Relaxed surfaces of Ti7MoN8 (Fm-3m)

Miller indices refer to the conventional cell with roughly a = 8.5 Å. A slab's termination, or an adsorbate's site, needn't be the most stable one. Unless it was free, the lattice is the bulk crystal's, which may come from another functional.

A (100) slab with F added as an adsorbate (FMo4N32Ti28), relaxed in r2SCAN with the first 32 atoms held:
65
Lattice="5.9989 5.9989 0 -5.9989 5.9989 0 0 0 21.1067" pbc="T T F"
N -1.47 1.47 6.047
N 1.47 1.47 6.047
N -4.529 4.529 6.047
N -1.47 4.529 6.047
N 1.47 4.529 6.047
N 4.529 4.529 6.047
N -1.47 7.468 6.047
N 1.47 7.468 6.047
Ti 0 0 6.181
Ti 0 2.999 6.224
Ti -2.999 5.999 6.224
Ti 0 5.999 6.181
Ti 2.999 5.999 6.224
Ti 0 8.998 6.224
Mo -2.999 2.999 6.257
Mo 2.999 2.999 6.257
N 0 0 8.177
Ti -1.5 1.5 8.221
Ti 1.5 1.5 8.221
N 0 2.999 8.221
Ti -4.499 4.499 8.221
Ti -1.5 4.499 8.221
Ti 1.5 4.499 8.221
Ti 4.499 4.499 8.221
N -2.999 5.999 8.221
N 0 5.999 8.177
N 2.999 5.999 8.221
Ti -1.5 7.499 8.221
Ti 1.5 7.499 8.221
N 0 8.998 8.221
N -2.999 2.999 8.265
N 2.999 2.999 8.265
Ti -2.981 2.981 10.322
Ti -0.024 2.968 10.303
Ti 2.996 3.003 10.3
N -4.471 4.471 10.344
Ti -3.003 6 10.301
Ti 3.031 6.023 10.303
Ti -0.001 9.002 10.301
N -1.518 1.518 10.395
N 1.517 1.522 10.363
N -1.52 4.48 10.366
N 1.514 4.485 10.367
N 4.476 4.482 10.363
N -1.526 7.525 10.366
N 1.518 7.519 10.366
Mo -5.995 5.995 10.512
Mo -0.006 6.005 10.521
Ti -4.547 4.547 12.333
Ti 1.466 4.533 12.346
Ti 1.451 1.477 12.355
N -3.029 3.029 12.4
N 2.994 3.004 12.428
Ti -1.476 4.524 12.355
Ti 4.522 4.548 12.355
Ti -1.473 7.472 12.355
Ti 1.475 7.475 12.355
N 0.003 3.013 12.451
N -3.004 6.006 12.471
N 2.986 5.995 12.451
N -0.008 9.003 12.471
N -0.006 0.006 12.706
Ti -1.483 1.483 12.662
N -0.005 6.004 12.718
F -1.623 1.623 14.472

A (100) slab with F added as an adsorbate (FMo4N32Ti28), relaxed in r2SCAN with the first 32 atoms held:
65
Lattice="5.9989 5.9989 0 -5.9989 5.9989 0 0 0 21.1067" pbc="T T F"
N 0 0 5.986
N 0 5.999 5.986
N 0 2.999 6.127
N -2.999 5.999 6.127
N 2.999 5.999 6.127
N 0 8.998 6.127
N -2.999 2.999 6.161
N 2.999 2.999 6.161
Ti -1.472 1.472 6.277
Ti 1.472 1.472 6.277
Ti -4.527 4.527 6.277
Ti -1.472 4.527 6.277
Ti 1.472 4.527 6.277
Ti 4.527 4.527 6.277
Ti -1.472 7.471 6.277
Ti 1.472 7.471 6.277
Mo 0 0 8.265
N -1.531 1.531 8.265
N 1.531 1.531 8.265
Ti -2.999 2.999 8.265
Ti 0 2.999 8.265
Ti 2.999 2.999 8.265
N -4.468 4.468 8.265
N -1.531 4.468 8.265
N 1.531 4.468 8.265
N 4.468 4.468 8.265
Ti -2.999 5.999 8.265
Mo 0 5.999 8.265
Ti 2.999 5.999 8.265
N -1.531 7.53 8.265
N 1.531 7.53 8.265
Ti 0 8.998 8.265
N -2.999 8.997 10.296
N 2.999 8.997 10.296
N 0 -0.001 10.444
Ti -1.508 1.508 10.419
Ti 1.508 1.508 10.419
N 0 3 10.428
Ti -4.49 4.49 10.421
Ti -1.535 4.464 10.424
Ti 1.535 4.464 10.424
Ti 4.49 4.49 10.421
N -2.999 5.999 10.428
N 0 5.999 10.448
N 2.999 5.999 10.428
Ti -1.534 7.533 10.421
Ti 1.534 7.533 10.421
N 0 8.998 10.428
Mo -2.999 3.009 12.339
Mo 2.999 3.009 12.339
Ti 0 2.998 12.414
Ti -3.002 5.996 12.415
Ti 0 5.997 12.424
Ti 3.002 5.996 12.415
Ti 0 9.003 12.415
N -1.473 1.475 12.532
N 1.473 1.475 12.532
N -4.527 4.528 12.539
N 4.527 4.528 12.539
N -1.469 4.531 12.572
N 1.469 4.531 12.572
N -1.47 7.471 12.566
N 1.47 7.471 12.566
Ti 0 -0.001 12.741
F 0 0.005 14.561

A (100) slab with F added as an adsorbate (FMo4N32Ti28), relaxed in r2SCAN with the first 32 atoms held:
65
Lattice="5.9989 5.9989 0 -5.9989 5.9989 0 0 0 21.1067" pbc="T T F"
N 0 0 5.986
N 0 5.999 5.986
N 0 2.999 6.127
N -2.999 5.999 6.127
N 2.999 5.999 6.127
N 0 8.998 6.127
N -2.999 2.999 6.161
N 2.999 2.999 6.161
Ti -1.472 1.472 6.277
Ti 1.472 1.472 6.277
Ti -4.527 4.527 6.277
Ti -1.472 4.527 6.277
Ti 1.472 4.527 6.277
Ti 4.527 4.527 6.277
Ti -1.472 7.471 6.277
Ti 1.472 7.471 6.277
Mo 0 0 8.265
N -1.531 1.531 8.265
N 1.531 1.531 8.265
Ti -2.999 2.999 8.265
Ti 0 2.999 8.265
Ti 2.999 2.999 8.265
N -4.468 4.468 8.265
N -1.531 4.468 8.265
N 1.531 4.468 8.265
N 4.468 4.468 8.265
Ti -2.999 5.999 8.265
Mo 0 5.999 8.265
Ti 2.999 5.999 8.265
N -1.531 7.53 8.265
N 1.531 7.53 8.265
Ti 0 8.998 8.265
N 2.998 2.998 10.303
N 2.997 8.997 10.303
Ti -1.549 1.548 10.413
Ti 1.529 1.529 10.42
N -0.001 2.999 10.429
Ti -1.55 4.449 10.414
Ti 1.529 4.468 10.421
Ti 4.468 4.468 10.422
N -3 5.998 10.428
N -0.001 5.998 10.448
N 2.999 5.999 10.429
N 5.998 5.998 10.448
Ti -1.531 7.528 10.421
Ti 1.547 7.546 10.411
N 0 8.997 10.428
Ti 1.547 10.449 10.411
Mo 3.002 3.001 12.348
Ti -0.027 2.999 12.42
Ti -3.001 5.973 12.419
Ti -0.003 5.997 12.419
Ti 2.998 6.021 12.419
Ti 5.996 5.998 12.419
Ti 0.021 8.997 12.419
Mo -2.996 3 12.474
N -1.457 4.543 12.545
N 1.455 7.454 12.54
N 4.542 7.454 12.545
N 1.455 10.541 12.541
N 1.469 1.469 12.561
N 1.468 4.529 12.564
N 4.529 4.53 12.566
N -1.47 7.467 12.564
F -3.001 3.001 14.431
